Relaxed structures from a DFT study of the ligand transfer O* + SO2Cl2 → O-SO2Cl* + Cl*, which hands Cl to a top Zr atom (originally bonded to 6 O) on bare monoclinic ZrO2(-111)

They can include metastable forms and reference structures, such as a clean host or a free molecule. Learned potentials proposed many of the starting structures, and made any amorphous part.

A slab (Cl2O74SZr36), relaxed in r2SCAN+rVV10 with the first 36 atoms held:
113
Lattice="11.9703 0 0 -4.9808 11.1149 0 0 0 25" pbc="T T F"
O 8.003 3.232 6
O 2.352 6.937 6
O -3.298 10.642 6
O 10.682 0.442 6.446
O 5.031 4.147 6.446
O -0.619 7.852 6.446
O 4.436 0.532 6.537
O -1.214 4.237 6.537
O 5.106 7.942 6.537
O 8.232 0.659 6.927
Zr 9.528 2.347 6.899
O 2.582 4.364 6.927
Zr 3.877 6.052 6.899
O -3.069 8.069 6.927
Zr -1.773 9.757 6.899
O 1.8 2.027 7.142
O 8.12 5.732 7.142
O 2.47 9.437 7.142
Zr 3.832 2.599 7.155
Zr -1.819 6.304 7.155
Zr 4.501 10.009 7.155
Zr 6.307 0.128 7.431
Zr 0.589 0.353 7.428
Zr 0.657 3.833 7.431
Zr 6.909 4.058 7.428
Zr 6.976 7.538 7.431
Zr 1.258 7.763 7.428
O 5.876 2.143 7.948
O 0.226 5.848 7.948
O 6.546 9.553 7.948
O -0.562 2.257 8.149
O 5.758 5.962 8.149
O 0.108 9.667 8.149
O 8.593 3.098 8.498
O 2.943 6.803 8.498
O -2.708 10.508 8.498
O 3.779 2.962 9.138
O -1.872 6.673 9.138
O 4.448 10.379 9.135
O 6.694 0.217 9.51
O 1.046 3.922 9.508
O 7.365 7.626 9.511
O 0.241 0.304 9.74
O 6.563 4.011 9.737
O 0.911 7.714 9.738
Zr 5.543 2.067 10.048
Zr -0.11 5.774 10.048
Zr 6.21 9.482 10.059
O 4.247 0.474 10.195
O -1.405 4.18 10.172
O 4.918 7.879 10.181
Zr -0.278 2.294 10.289
Zr 6.043 6 10.284
Zr 0.394 9.705 10.288
Zr 8.62 3.618 10.514
Zr 2.969 7.317 10.515
Zr -2.686 11.014 10.521
O 9.75 1.726 10.633
O 4.094 5.427 10.612
O -1.554 9.134 10.617
Zr 8.456 0.123 10.759
Zr 2.801 3.836 10.752
Zr -2.854 7.543 10.759
O 1.783 1.892 11.067
O 8.098 5.605 11.071
O 2.448 9.304 11.068
O 7.301 1.984 11.293
O 1.647 5.685 11.295
O -3.997 9.388 11.297
O 4.565 2.937 11.67
O -1.093 6.633 11.671
O 5.197 10.31 11.666
O -0.22 2.896 12.29
O 6.08 6.539 12.304
O 0.441 10.252 12.301
O 3.265 7.348 12.648
O 8.909 3.668 12.652
O -2.376 11.059 12.673
O 8.121 0.065 12.869
O 2.473 3.764 12.857
O -3.192 7.479 12.865
Zr 1.44 1.848 13.346
O 0.179 0.203 13.418
Zr 7.685 2.087 13.365
Zr 7.761 5.564 13.376
Zr 2.04 5.776 13.373
Zr 2.116 9.258 13.368
Zr -3.604 9.492 13.394
Zr 4.512 3.308 13.649
O 6.541 3.893 13.647
Zr -1.129 7.019 13.647
O 0.901 7.586 13.623
Zr 5.172 10.741 13.664
O 5.77 1.556 13.911
Zr -1.178 3.567 13.896
Zr 5.135 7.276 13.892
O 6.447 8.974 13.928
Zr -0.499 10.971 13.902
O 0.134 5.253 13.951
O -1.679 9.049 14.223
O 9.547 1.703 14.255
O 3.908 5.382 14.276
O 3.311 1.764 14.362
O -2.337 5.469 14.364
O 3.982 9.15 14.351
O 0.317 2.606 14.799
O 6.655 6.382 14.812
O 1.021 10.074 14.805
O -3.671 10.298 15.821
O 5.885 10.916 16.057
S 7.095 10.381 16.592
Cl 6.721 8.56 17.314
Cl 0.538 0.321 18.231

A slab (Cl2O74SZr36), relaxed in r2SCAN+rVV10 with the first 36 atoms held:
113
Lattice="11.9703 0 0 -4.9808 11.1149 0 0 0 25" pbc="T T F"
O 8.003 3.232 6
O 2.352 6.937 6
O -3.298 10.642 6
O 10.682 0.442 6.446
O 5.031 4.147 6.446
O -0.619 7.852 6.446
O 4.436 0.532 6.537
O -1.214 4.237 6.537
O 5.106 7.942 6.537
O 8.232 0.659 6.927
Zr 9.528 2.347 6.899
O 2.582 4.364 6.927
Zr 3.877 6.052 6.899
O -3.069 8.069 6.927
Zr -1.773 9.757 6.899
O 1.8 2.027 7.142
O 8.12 5.732 7.142
O 2.47 9.437 7.142
Zr 3.832 2.599 7.155
Zr -1.819 6.304 7.155
Zr 4.501 10.009 7.155
Zr 6.307 0.128 7.431
Zr 0.589 0.353 7.428
Zr 0.657 3.833 7.431
Zr 6.909 4.058 7.428
Zr 6.976 7.538 7.431
Zr 1.258 7.763 7.428
O 5.876 2.143 7.948
O 0.226 5.848 7.948
O 6.546 9.553 7.948
O -0.562 2.257 8.149
O 5.758 5.962 8.149
O 0.108 9.667 8.149
O 8.593 3.098 8.498
O 2.943 6.803 8.498
O -2.708 10.508 8.498
O 3.773 2.956 9.139
O -1.875 6.656 9.139
O 4.446 10.368 9.138
O 6.691 0.215 9.512
O 1.044 3.919 9.511
O 7.364 7.622 9.51
O 0.242 0.302 9.739
O 6.562 4.009 9.737
O 0.911 7.712 9.738
Zr -0.107 5.771 10.049
Zr 6.212 9.476 10.048
Zr 5.535 2.073 10.058
O 4.25 0.471 10.21
O -1.399 4.177 10.205
O 4.92 7.884 10.196
Zr -0.275 2.291 10.288
Zr 6.042 5.994 10.289
Zr 0.391 9.701 10.29
Zr 8.618 3.605 10.517
Zr 2.967 7.316 10.514
Zr -2.683 11.015 10.519
O 9.743 1.72 10.604
O 4.089 5.432 10.605
O -1.565 9.127 10.596
Zr 8.448 0.128 10.754
Zr 2.807 3.829 10.766
Zr -2.851 7.534 10.756
O 1.779 1.89 11.077
O 8.099 5.592 11.075
O 2.448 9.307 11.067
O 7.3 1.979 11.292
O 1.648 5.684 11.298
O -4.006 9.383 11.298
O 4.557 2.95 11.671
O -1.083 6.647 11.671
O 5.233 10.347 11.669
O -0.252 2.802 12.309
O 6.07 6.52 12.306
O 0.401 10.183 12.316
O 8.912 3.63 12.664
O 3.248 7.359 12.652
O -2.4 11.039 12.656
O 8.117 0.057 12.859
O 2.465 3.761 12.873
O -3.184 7.459 12.859
Zr 1.432 1.835 13.374
Zr 7.678 2.068 13.375
Zr 7.75 5.543 13.372
Zr 2.032 5.781 13.373
Zr 2.105 9.251 13.37
Zr -3.615 9.47 13.378
O 6.536 3.87 13.604
Zr 5.184 10.703 13.648
O 0.222 0.163 13.664
Zr 4.495 3.308 13.684
Zr -1.143 7.003 13.653
O 0.89 7.579 13.677
O 5.736 1.526 13.832
Zr -1.179 3.557 13.905
O 0.107 5.243 13.889
Zr 5.13 7.255 13.905
O 6.433 8.944 13.899
Zr -0.521 10.952 13.918
O 3.293 1.735 14.346
O 9.568 1.654 14.291
O 3.893 5.397 14.269
O -1.75 9.066 14.285
O -2.345 5.455 14.366
O 3.982 9.162 14.365
O 0.338 2.664 14.808
O 6.65 6.355 14.805
O 1.027 10.082 14.803
O 5.078 3.295 16.113
Cl 7.533 1.901 16.372
O 4.899 0.897 16.795
S 5.551 2.155 16.84
Cl 5.7 2.731 18.76

A slab (Cl2O74SZr36), relaxed in r2SCAN+rVV10 with the first 36 atoms held:
113
Lattice="11.9703 0 0 -4.9808 11.1149 0 0 0 25" pbc="T T F"
O 8.003 3.232 6
O 2.352 6.937 6
O -3.298 10.642 6
O 10.682 0.442 6.446
O 5.031 4.147 6.446
O -0.619 7.852 6.446
O 4.436 0.532 6.537
O -1.214 4.237 6.537
O 5.106 7.942 6.537
O 8.232 0.659 6.927
Zr 9.528 2.347 6.899
O 2.582 4.364 6.927
Zr 3.877 6.052 6.899
O -3.069 8.069 6.927
Zr -1.773 9.757 6.899
O 1.8 2.027 7.142
O 8.12 5.732 7.142
O 2.47 9.437 7.142
Zr 3.832 2.599 7.155
Zr -1.819 6.304 7.155
Zr 4.501 10.009 7.155
Zr 6.307 0.128 7.431
Zr 0.589 0.353 7.428
Zr 0.657 3.833 7.431
Zr 6.909 4.058 7.428
Zr 6.976 7.538 7.431
Zr 1.258 7.763 7.428
O 5.876 2.143 7.948
O 0.226 5.848 7.948
O 6.546 9.553 7.948
O -0.562 2.257 8.149
O 5.758 5.962 8.149
O 0.108 9.667 8.149
O 8.593 3.098 8.498
O 2.943 6.803 8.498
O -2.708 10.508 8.498
O 3.773 2.956 9.143
O -1.879 6.65 9.136
O 4.442 10.358 9.14
O 6.691 0.214 9.512
O 1.045 3.917 9.514
O 7.358 7.622 9.507
O 0.243 0.301 9.738
O 6.561 4.004 9.737
O 0.911 7.71 9.735
Zr 6.208 9.474 10.05
Zr 5.538 2.069 10.052
Zr -0.105 5.771 10.052
O 4.253 0.472 10.216
O -1.392 4.174 10.231
O 4.918 7.881 10.216
Zr -0.276 2.285 10.291
Zr 6.044 5.991 10.285
Zr 0.39 9.697 10.288
Zr 8.618 3.602 10.518
Zr 2.962 7.307 10.52
Zr -2.685 11.016 10.516
O 9.732 1.716 10.586
O 4.092 5.426 10.607
O -1.569 9.135 10.586
Zr 8.447 0.122 10.758
Zr 2.799 3.832 10.775
Zr -2.854 7.536 10.752
O 1.784 1.894 11.079
O 8.105 5.59 11.069
O 2.446 9.297 11.07
O 7.295 1.976 11.301
O 1.651 5.682 11.304
O -4.009 9.382 11.296
O -1.084 6.684 11.646
O 4.566 2.945 11.679
O 5.24 10.36 11.672
O -0.283 2.713 12.322
O 6.09 6.512 12.299
O 0.403 10.172 12.319
O -2.411 11.038 12.648
O 8.901 3.635 12.663
O 3.226 7.35 12.669
O 8.108 0.039 12.858
O 2.456 3.751 12.888
O -3.182 7.454 12.858
Zr 1.428 1.827 13.385
Zr 7.682 2.055 13.381
Zr 7.754 5.538 13.384
Zr 2.03 5.77 13.41
Zr 2.095 9.24 13.387
Zr -3.616 9.471 13.378
Zr -1.148 6.986 13.634
O 0.227 0.159 13.719
Zr 4.514 3.28 13.666
O 6.549 3.861 13.686
O 0.053 5.21 13.703
O 0.884 7.556 13.724
Zr 5.177 10.705 13.655
O 5.761 1.52 13.886
Zr -1.193 3.543 13.897
Zr 5.14 7.256 13.882
O 6.428 8.944 13.877
Zr -0.528 10.942 13.911
O 3.993 5.369 14.178
O 9.543 1.645 14.287
O 3.307 1.708 14.344
O -1.756 9.076 14.283
O -2.347 5.454 14.384
O 3.979 9.157 14.368
O 0.35 2.701 14.817
O 6.661 6.378 14.808
O 1.006 10.071 14.816
O 1.839 5.435 15.872
O 3.588 3.732 16.453
S 2.841 4.903 16.75
Cl 4.105 6.399 17.237
Cl 1.914 4.604 18.506

A slab (Cl2O74SZr36), relaxed in r2SCAN+rVV10 with the first 36 atoms held:
113
Lattice="11.9703 0 0 -4.9808 11.1149 0 0 0 25" pbc="T T F"
O 8.003 3.232 6
O 2.352 6.937 6
O -3.298 10.642 6
O 10.682 0.442 6.446
O 5.031 4.147 6.446
O -0.619 7.852 6.446
O 4.436 0.532 6.537
O -1.214 4.237 6.537
O 5.106 7.942 6.537
O 8.232 0.659 6.927
Zr 9.528 2.347 6.899
O 2.582 4.364 6.927
Zr 3.877 6.052 6.899
O -3.069 8.069 6.927
Zr -1.773 9.757 6.899
O 1.8 2.027 7.142
O 8.12 5.732 7.142
O 2.47 9.437 7.142
Zr 3.832 2.599 7.155
Zr -1.819 6.304 7.155
Zr 4.501 10.009 7.155
Zr 6.307 0.128 7.431
Zr 0.589 0.353 7.428
Zr 0.657 3.833 7.431
Zr 6.909 4.058 7.428
Zr 6.976 7.538 7.431
Zr 1.258 7.763 7.428
O 5.876 2.143 7.948
O 0.226 5.848 7.948
O 6.546 9.553 7.948
O -0.562 2.257 8.149
O 5.758 5.962 8.149
O 0.108 9.667 8.149
O 8.593 3.098 8.498
O 2.943 6.803 8.498
O -2.708 10.508 8.498
O 3.774 2.971 9.126
O -1.878 6.643 9.136
O 4.442 10.377 9.144
O 6.702 0.205 9.515
O 1.037 3.915 9.518
O 7.36 7.632 9.506
O 0.245 0.315 9.736
O 6.554 4.007 9.734
O 0.924 7.721 9.737
Zr 6.2 9.485 10.046
Zr 5.552 2.065 10.053
Zr -0.1 5.774 10.054
O 4.261 0.46 10.178
O 4.911 7.888 10.191
Zr -0.297 2.305 10.332
O -1.388 4.174 10.272
Zr 6.057 6.003 10.294
Zr 0.4 9.702 10.29
Zr 8.59 3.597 10.511
Zr 2.965 7.313 10.533
Zr -2.671 10.993 10.467
O 9.738 1.729 10.593
O 4.11 5.431 10.634
O -1.564 9.137 10.571
Zr 2.807 3.863 10.736
Zr -2.86 7.538 10.75
Zr 8.442 0.143 10.789
O 1.79 1.881 11.059
O 8.113 5.593 11.056
O 2.462 9.305 11.099
O 7.306 1.979 11.297
O 1.652 5.688 11.307
O -3.998 9.406 11.291
O 4.481 2.865 11.628
O -1.061 6.72 11.631
O 5.253 10.377 11.672
O 6.128 6.643 12.273
O 0.417 10.182 12.326
O -0.23 2.694 12.427
O -2.359 11.066 12.603
O 8.966 3.637 12.652
O 3.216 7.337 12.679
O -3.177 7.481 12.842
O 8.108 0.077 12.901
O 2.455 3.735 12.852
Zr 1.586 1.733 13.182
O 6.473 3.921 13.19
Zr 7.719 5.555 13.392
Zr 2.127 9.234 13.388
Zr -3.591 9.478 13.375
Zr 7.692 2.085 13.483
Zr 2.025 5.728 13.453
Zr 4.539 3.34 13.587
Zr -1.12 7.018 13.607
Zr 5.234 10.721 13.648
O 0.326 0.21 13.75
O 0.028 5.144 13.679
O 0.914 7.527 13.782
O 5.776 1.586 13.919
Zr -1.381 3.603 13.884
Zr 5.132 7.282 13.869
O 6.483 8.97 13.913
Zr -0.479 10.962 13.934
O 9.787 1.592 14.131
O 4.032 5.358 14.122
O 3.306 1.733 14.329
O -2.332 5.535 14.283
O -1.722 9.11 14.252
O 4.008 9.16 14.334
O 6.62 6.349 14.793
O 1.039 10.09 14.816
O 0.582 2.745 15.031
O 1.901 4.717 15.629
Cl 8.098 3.369 15.656
S 1.134 3.592 16.137
Cl -0.663 4.392 16.79
O 1.696 2.865 17.213

A slab (Cl2O74SZr36), relaxed in r2SCAN+rVV10 with the first 36 atoms held:
113
Lattice="11.9703 0 0 -4.9808 11.1149 0 0 0 25" pbc="T T F"
O 8.003 3.232 6
O 2.352 6.937 6
O -3.298 10.642 6
O 10.682 0.442 6.446
O 5.031 4.147 6.446
O -0.619 7.852 6.446
O 4.436 0.532 6.537
O -1.214 4.237 6.537
O 5.106 7.942 6.537
O 8.232 0.659 6.927
Zr 9.528 2.347 6.899
O 2.582 4.364 6.927
Zr 3.877 6.052 6.899
O -3.069 8.069 6.927
Zr -1.773 9.757 6.899
O 1.8 2.027 7.142
O 8.12 5.732 7.142
O 2.47 9.437 7.142
Zr 3.832 2.599 7.155
Zr -1.819 6.304 7.155
Zr 4.501 10.009 7.155
Zr 6.307 0.128 7.431
Zr 0.589 0.353 7.428
Zr 0.657 3.833 7.431
Zr 6.909 4.058 7.428
Zr 6.976 7.538 7.431
Zr 1.258 7.763 7.428
O 5.876 2.143 7.948
O 0.226 5.848 7.948
O 6.546 9.553 7.948
O -0.562 2.257 8.149
O 5.758 5.962 8.149
O 0.108 9.667 8.149
O 8.593 3.098 8.498
O 2.943 6.803 8.498
O -2.708 10.508 8.498
O 3.785 2.978 9.124
O -1.875 6.658 9.141
O 4.445 10.398 9.134
O 6.703 0.215 9.514
O 1.039 3.922 9.514
O 7.366 7.631 9.507
O 0.24 0.316 9.739
O 6.557 4.013 9.733
O 0.919 7.72 9.738
Zr -0.11 5.783 10.048
Zr 5.556 2.063 10.054
Zr 6.203 9.491 10.058
O 4.253 0.464 10.162
O -1.394 4.173 10.23
O 4.912 7.88 10.151
Zr -0.295 2.309 10.329
Zr 6.056 6.013 10.291
Zr 0.4 9.712 10.29
Zr 8.593 3.614 10.503
Zr 2.974 7.329 10.522
Zr -2.677 10.98 10.475
O 9.756 1.736 10.635
O 4.109 5.435 10.641
O -1.547 9.129 10.595
Zr 2.817 3.865 10.715
Zr 8.45 0.138 10.784
Zr -2.864 7.545 10.766
O 1.802 1.885 11.034
O 8.103 5.61 11.058
O 2.451 9.31 11.084
O 7.315 1.997 11.3
O 1.645 5.689 11.298
O -3.984 9.395 11.282
O 4.499 2.873 11.631
O -1.071 6.658 11.674
O 5.166 10.286 11.651
O 6.114 6.653 12.281
O 0.448 10.262 12.31
O -0.166 2.863 12.428
O 8.966 3.707 12.635
O -2.314 11.077 12.618
O 3.26 7.347 12.651
O 2.468 3.74 12.829
O 8.103 0.088 12.908
O -3.194 7.518 12.859
Zr 1.61 1.746 13.133
O 0.214 0.228 13.197
O 6.481 3.946 13.232
Zr 7.728 5.591 13.388
Zr 2.021 5.739 13.383
Zr 2.14 9.257 13.369
Zr -3.602 9.518 13.412
Zr 7.702 2.119 13.458
Zr 4.54 3.355 13.593
Zr -1.11 7.083 13.638
Zr 5.211 10.748 13.646
O 0.916 7.549 13.655
Zr -1.383 3.627 13.861
Zr 5.128 7.316 13.879
O 6.488 8.993 13.928
Zr -0.462 10.983 13.928
O 5.802 1.615 13.965
O 9.78 1.658 13.988
O 0.177 5.102 14.049
O 3.909 5.362 14.231
O -1.651 9.076 14.201
O 3.335 1.77 14.289
O -2.29 5.557 14.253
O 3.998 9.152 14.334
O 6.605 6.352 14.796
O 1.045 10.075 14.806
O 0.512 2.025 15.22
O -3.478 10.915 15.514
Cl 8.28 3.392 15.657
O 11.073 0.106 15.848
S 0.419 0.703 15.897
Cl 0.741 1.137 17.83

A slab (Cl2O74SZr36), relaxed in r2SCAN+rVV10 with the first 36 atoms held:
113
Lattice="11.9703 0 0 -4.9808 11.1149 0 0 0 25" pbc="T T F"
O 8.003 3.232 6
O 2.352 6.937 6
O -3.298 10.642 6
O 10.682 0.442 6.446
O 5.031 4.147 6.446
O -0.619 7.852 6.446
O 4.436 0.532 6.537
O -1.214 4.237 6.537
O 5.106 7.942 6.537
O 8.232 0.659 6.927
Zr 9.528 2.347 6.899
O 2.582 4.364 6.927
Zr 3.877 6.052 6.899
O -3.069 8.069 6.927
Zr -1.773 9.757 6.899
O 1.8 2.027 7.142
O 8.12 5.732 7.142
O 2.47 9.437 7.142
Zr 3.832 2.599 7.155
Zr -1.819 6.304 7.155
Zr 4.501 10.009 7.155
Zr 6.307 0.128 7.431
Zr 0.589 0.353 7.428
Zr 0.657 3.833 7.431
Zr 6.909 4.058 7.428
Zr 6.976 7.538 7.431
Zr 1.258 7.763 7.428
O 5.876 2.143 7.948
O 0.226 5.848 7.948
O 6.546 9.553 7.948
O -0.562 2.257 8.149
O 5.758 5.962 8.149
O 0.108 9.667 8.149
O 8.593 3.098 8.498
O 2.943 6.803 8.498
O -2.708 10.508 8.498
O 3.774 2.971 9.126
O -1.878 6.643 9.136
O 4.442 10.377 9.144
O 6.702 0.205 9.515
O 1.037 3.915 9.518
O 7.36 7.632 9.506
O 0.245 0.315 9.736
O 6.554 4.007 9.734
O 0.924 7.72 9.737
Zr 6.2 9.485 10.046
Zr 5.552 2.065 10.053
Zr -0.1 5.774 10.054
O 4.261 0.46 10.178
O 4.911 7.888 10.191
Zr -0.297 2.305 10.332
O -1.388 4.174 10.273
Zr 6.057 6.003 10.295
Zr 0.4 9.702 10.29
Zr 8.59 3.597 10.511
Zr 2.965 7.313 10.533
Zr -2.671 10.993 10.467
O 9.738 1.729 10.593
O 4.111 5.431 10.635
O -1.564 9.137 10.571
Zr 2.807 3.863 10.736
Zr -2.86 7.538 10.75
Zr 8.442 0.143 10.789
O 1.789 1.882 11.059
O 8.113 5.593 11.056
O 2.462 9.305 11.098
O 7.306 1.978 11.297
O 1.652 5.688 11.307
O -3.999 9.406 11.291
O 4.481 2.864 11.628
O -1.061 6.72 11.631
O 5.253 10.376 11.672
O 6.128 6.644 12.273
O 0.418 10.183 12.326
O -0.23 2.695 12.427
O -2.359 11.066 12.603
O 8.966 3.637 12.652
O 3.216 7.338 12.679
O -3.177 7.481 12.842
O 8.109 0.077 12.901
O 2.455 3.735 12.852
Zr 1.586 1.733 13.182
O 6.473 3.921 13.188
Zr 7.719 5.555 13.392
Zr 2.127 9.235 13.388
Zr -3.591 9.478 13.375
Zr 7.692 2.085 13.483
Zr 2.025 5.728 13.453
Zr 4.539 3.34 13.587
Zr -1.12 7.018 13.607
Zr 5.234 10.721 13.648
O 0.326 0.21 13.75
O 0.028 5.145 13.679
O 0.914 7.527 13.782
O 5.776 1.586 13.918
Zr -1.381 3.603 13.884
Zr 5.131 7.282 13.869
O 6.483 8.97 13.913
Zr -0.479 10.962 13.934
O 9.787 1.593 14.132
O 4.032 5.358 14.122
O 3.306 1.733 14.329
O -2.332 5.535 14.282
O -1.722 9.111 14.253
O 4.008 9.161 14.334
O 6.62 6.349 14.793
O 1.039 10.09 14.815
O 0.582 2.745 15.031
O 1.901 4.717 15.629
Cl 8.095 3.37 15.656
S 1.134 3.592 16.137
Cl -0.664 4.391 16.788
O 1.694 2.865 17.214

A slab (Cl2O74SZr36), relaxed in r2SCAN+rVV10 with the first 36 atoms held:
113
Lattice="11.9703 0 0 -4.9808 11.1149 0 0 0 25" pbc="T T F"
O 8.003 3.232 6
O 2.352 6.937 6
O -3.298 10.642 6
O 10.682 0.442 6.446
O 5.031 4.147 6.446
O -0.619 7.852 6.446
O 4.436 0.532 6.537
O -1.214 4.237 6.537
O 5.106 7.942 6.537
O 8.232 0.659 6.927
Zr 9.528 2.347 6.899
O 2.582 4.364 6.927
Zr 3.877 6.052 6.899
O -3.069 8.069 6.927
Zr -1.773 9.757 6.899
O 1.8 2.027 7.142
O 8.12 5.732 7.142
O 2.47 9.437 7.142
Zr 3.832 2.599 7.155
Zr -1.819 6.304 7.155
Zr 4.501 10.009 7.155
Zr 6.307 0.128 7.431
Zr 0.589 0.353 7.428
Zr 0.657 3.833 7.431
Zr 6.909 4.058 7.428
Zr 6.976 7.538 7.431
Zr 1.258 7.763 7.428
O 5.876 2.143 7.948
O 0.226 5.848 7.948
O 6.546 9.553 7.948
O -0.562 2.257 8.149
O 5.758 5.962 8.149
O 0.108 9.667 8.149
O 8.593 3.098 8.498
O 2.943 6.803 8.498
O -2.708 10.508 8.498
O 3.785 2.978 9.124
O -1.875 6.658 9.141
O 4.445 10.398 9.134
O 6.703 0.215 9.514
O 1.039 3.922 9.514
O 7.366 7.631 9.507
O 0.24 0.316 9.739
O 6.557 4.013 9.733
O 0.919 7.72 9.738
Zr -0.11 5.783 10.048
Zr 5.556 2.063 10.053
Zr 6.203 9.491 10.058
O 4.253 0.465 10.162
O -1.394 4.174 10.23
O 4.912 7.88 10.15
Zr -0.295 2.309 10.329
Zr 6.056 6.013 10.291
Zr 0.4 9.712 10.29
Zr 8.593 3.614 10.504
Zr 2.974 7.329 10.522
Zr -2.677 10.98 10.475
O 9.756 1.735 10.635
O 4.109 5.435 10.641
O -1.547 9.129 10.595
Zr 2.817 3.865 10.715
Zr 8.449 0.138 10.784
Zr -2.864 7.545 10.766
O 1.801 1.885 11.034
O 8.103 5.611 11.058
O 2.451 9.311 11.084
O 7.315 1.997 11.299
O 1.645 5.689 11.298
O -3.984 9.396 11.282
O 4.499 2.873 11.631
O -1.071 6.658 11.674
O 5.166 10.286 11.651
O 6.114 6.654 12.281
O 0.448 10.263 12.31
O -0.166 2.863 12.427
O 8.967 3.707 12.635
O -2.315 11.077 12.618
O 3.26 7.347 12.651
O 2.468 3.741 12.829
O 8.102 0.088 12.908
O -3.194 7.518 12.859
Zr 1.61 1.747 13.132
O 0.214 0.228 13.197
O 6.481 3.946 13.232
Zr 7.728 5.591 13.388
Zr 2.021 5.74 13.383
Zr 2.14 9.257 13.369
Zr -3.603 9.518 13.412
Zr 7.702 2.119 13.458
Zr 4.539 3.355 13.593
Zr -1.111 7.084 13.638
Zr 5.211 10.748 13.646
O 0.915 7.549 13.654
Zr -1.382 3.627 13.861
Zr 5.128 7.316 13.879
O 6.488 8.993 13.929
Zr -0.462 10.984 13.928
O 5.801 1.615 13.965
O 9.78 1.658 13.987
O 0.177 5.102 14.049
O 3.908 5.362 14.231
O -1.653 9.077 14.202
O 3.334 1.771 14.289
O -2.29 5.557 14.253
O 3.997 9.152 14.334
O 6.605 6.352 14.796
O 1.044 10.075 14.806
O 0.508 2.029 15.218
O -3.479 10.922 15.515
Cl 8.28 3.391 15.657
O 11.071 0.109 15.848
S 0.416 0.708 15.897
Cl 0.737 1.147 17.829
